Relaxed structures from a DFT study of the aqueous equilibrium [NbO(OH)3(H2O)2] + C5H8O2 ⇌ [NbO(C5H7O2)(OH)2(H2O)] + 2 H2O; ligand, in any protonation state: acetylacetonate

They can include metastable forms and fragments. Learned potentials proposed many of the starting structures.

A dissolved species (5 C, 11 H, 1 Nb and 6 O atoms, singlet), relaxed in B3LYP-D4 in a continuum of water:
23
pbc="F F F"
Nb 0.799 -1.231 1.423
C -3.023 0.22 -0.342
C -1.551 -0.056 -0.332
O -1.094 -0.626 0.727
C -0.743 0.286 -1.425
C 0.622 -0.023 -1.489
C 1.433 0.304 -2.705
O 1.256 -0.603 -0.531
H -3.279 0.852 0.524
H -3.568 -0.73 -0.221
H -3.345 0.713 -1.268
H -1.207 0.773 -2.282
H 1.879 -0.623 -3.102
H 0.832 0.788 -3.484
H 2.266 0.965 -2.415
O 0.07 -1.088 3.226
O 2.707 -1.102 1.816
O 0.995 1.229 1.626
O 0.657 -2.943 1.161
H -0.111 -0.225 3.628
H 3.124 -0.23 1.903
H 0.88 1.611 2.511
H 0.402 1.739 1.05

A dissolved species (5 C, 9 H, 1 Nb and 5 O atoms, singlet), relaxed in B3LYP-D4 in a continuum of water:
20
pbc="F F F"
Nb 1.67 1.081 -0.853
C -0.237 -0.232 2.933
C -0.149 -0.081 1.447
O 0.916 0.499 1.004
C -1.166 -0.544 0.606
C -1.114 -0.401 -0.787
C -2.221 -0.895 -1.663
O -0.124 0.157 -1.392
H -0.18 0.766 3.4
H -1.162 -0.732 3.242
H 0.634 -0.805 3.29
H -2.035 -1.026 1.051
H -1.815 -1.633 -2.375
H -3.034 -1.35 -1.084
H -2.613 -0.054 -2.258
O 1.232 2.745 -1.039
O 3.398 1.129 0.014
O 2.325 0.428 -2.563
H 3.811 0.352 0.424
H 1.861 0.598 -3.398

A dissolved species (5 C, 11 H, 1 Nb and 6 O atoms, singlet), relaxed in B3LYP-D4 in a continuum of water:
23
pbc="F F F"
Nb 0.696 1.896 -0.109
C 1.591 -2.365 -1.047
C 0.7 -1.207 -0.718
O 1.275 -0.06 -0.639
C -0.678 -1.387 -0.525
C -1.558 -0.322 -0.289
C -3.034 -0.552 -0.175
O -1.168 0.898 -0.165
H 2.379 -2.442 -0.28
H 1.037 -3.311 -1.103
H 2.094 -2.173 -2.009
H -1.088 -2.391 -0.614
H -3.382 -0.186 0.805
H -3.552 0.044 -0.945
H -3.298 -1.61 -0.289
O -0.221 3.316 0.862
O 2.523 2.165 0.531
O 0.623 0.805 2.095
O 0.724 2.592 -1.697
H -0.484 3.172 1.785
H 3.184 2.551 -0.065
H 0.139 -0.037 2.127
H 1.499 0.606 2.464

A dissolved species (5 C, 11 H, 1 Nb and 6 O atoms, singlet), relaxed in B3LYP-D4 in a continuum of water:
23
pbc="F F F"
Nb 0.628 1.922 -0.045
C 1.728 -2.232 -1.244
C 0.789 -1.146 -0.819
O 1.307 0.024 -0.683
C -0.569 -1.411 -0.593
C -1.495 -0.413 -0.256
C -2.95 -0.733 -0.096
O -1.167 0.817 -0.075
H 1.221 -3.199 -1.353
H 2.197 -1.95 -2.201
H 2.537 -2.32 -0.501
H -0.929 -2.429 -0.729
H -3.533 -0.128 -0.81
H -3.16 -1.797 -0.259
H -3.275 -0.44 0.916
O -0.24 3.141 1.21
O 2.498 2.341 0.318
O 0.831 0.689 2.077
O 0.431 2.714 -1.576
H -0.713 3.917 0.871
H 2.942 1.938 1.08
H 0.722 -0.274 2.011
H 0.199 0.97 2.757

A dissolved species with 12 outer waters (5 C, 35 H, 1 Nb and 18 O atoms, singlet), relaxed in B3LYP-D4 in a continuum of water:
59
pbc="F F F"
Nb -0.954 0.271 -1.448
C 0.585 -3.91 -1.797
C -0.435 -2.818 -1.909
O -0.066 -1.654 -1.488
C -1.707 -3.082 -2.427
C -2.714 -2.111 -2.538
C -4.068 -2.459 -3.076
O -2.543 -0.887 -2.193
H 0.266 -4.822 -2.316
H 1.548 -3.56 -2.198
H 0.743 -4.141 -0.73
H -1.93 -4.097 -2.753
H -4.284 -1.823 -3.95
H -4.141 -3.516 -3.361
H -4.827 -2.228 -2.312
O -2.25 1.672 -0.98
O 0.591 0.834 -0.397
O -1.759 -0.665 0.552
O -0.421 0.865 -2.995
H -2.874 1.529 -0.251
H 0.756 0.566 0.542
H -1.319 -1.457 0.953
H -1.974 -0.061 1.303
O 1.534 3.402 -0.248
H 1.224 2.474 -0.383
H 2.355 3.468 -0.789
O -1.202 3.416 2.517
H -1.608 4.118 3.048
H -1.243 3.731 1.571
O 4.279 -1.597 -0.799
H 3.491 -1.808 -0.24
H 4.978 -1.361 -0.17
O 3.817 3.157 -1.814
H 3.613 2.187 -1.867
H 4.632 3.217 -1.293
O -2.322 0.96 2.673
H -3.257 1.042 2.915
H -1.964 1.887 2.631
O 1.919 -1.96 0.566
H 1.325 -1.756 -0.186
H 1.893 -1.151 1.122
O 1.579 2.989 2.5
H 1.698 3.218 1.548
H 0.627 3.181 2.653
O 1.402 0.273 2.145
H 0.754 -0.061 2.807
H 1.537 1.232 2.353
O -1.168 4.094 -0.099
H -1.547 3.274 -0.492
H -0.202 4.016 -0.262
O 2.955 0.583 -1.937
H 2.142 0.615 -1.386
H 3.492 -0.147 -1.552
O -0.524 -2.726 1.865
H 0.378 -2.642 1.491
H -0.501 -2.178 2.68
O -0.548 -0.749 3.833
H -0.491 -0.716 4.799
H -1.27 -0.127 3.571

A dissolved species with 12 outer waters (5 C, 35 H, 1 Nb and 18 O atoms, singlet), relaxed in B3LYP-D4 in a continuum of water:
59
pbc="F F F"
Nb 0.94 -0.106 -0.049
C 1.733 -4.269 -1.361
C 0.876 -3.139 -0.885
O 1.496 -2.071 -0.53
C -0.521 -3.259 -0.832
C -1.355 -2.258 -0.317
C -2.838 -2.45 -0.239
O -0.916 -1.131 0.129
H 1.14 -5.146 -1.648
H 2.333 -3.928 -2.22
H 2.44 -4.545 -0.561
H -0.974 -4.19 -1.166
H -3.328 -1.664 -0.837
H -3.15 -3.438 -0.599
H -3.167 -2.313 0.804
O 0.024 1.339 0.849
O 2.792 0.401 0.234
O 1.191 -0.959 2.15
O 0.73 0.369 -1.736
H -0.747 1.791 0.418
H 3.182 0.417 1.133
H 1.814 -0.392 2.667
H 0.314 -0.958 2.626
O 3.091 3.16 -0.343
H 3.095 2.185 -0.226
H 2.36 3.304 -0.979
O 3.052 0.811 3
H 3.634 0.891 3.769
H 2.652 1.706 2.842
O 0.811 3.154 -2.107
H 0.791 2.176 -2.003
H 0.133 3.465 -1.486
O -1.843 0.957 -2.73
H -0.972 0.613 -2.437
H -1.606 1.632 -3.406
O -3.848 1.042 1.275
H -3.284 1.514 0.615
H -3.754 0.103 1.053
O -2.147 2.344 -0.433
H -2.098 1.895 -1.321
H -2.274 3.288 -0.611
O -2.425 1.403 3.598
H -2.97 1.341 2.773
H -1.776 2.1 3.415
O 1.952 -3.655 2.328
H 1.7 -2.707 2.257
H 1.961 -3.832 3.279
O 0.854 -1.305 -3.971
H 0.821 -0.718 -3.185
H -0.071 -1.38 -4.249
O -1.314 -1.052 3.051
H -1.557 -1.095 2.109
H -1.657 -0.17 3.339
O 1.743 3.06 2.165
H 1.032 2.493 1.784
H 2.275 3.285 1.369
O -0.816 2.962 -4.396
H -0.193 3.176 -3.665
H -1.366 3.754 -4.497
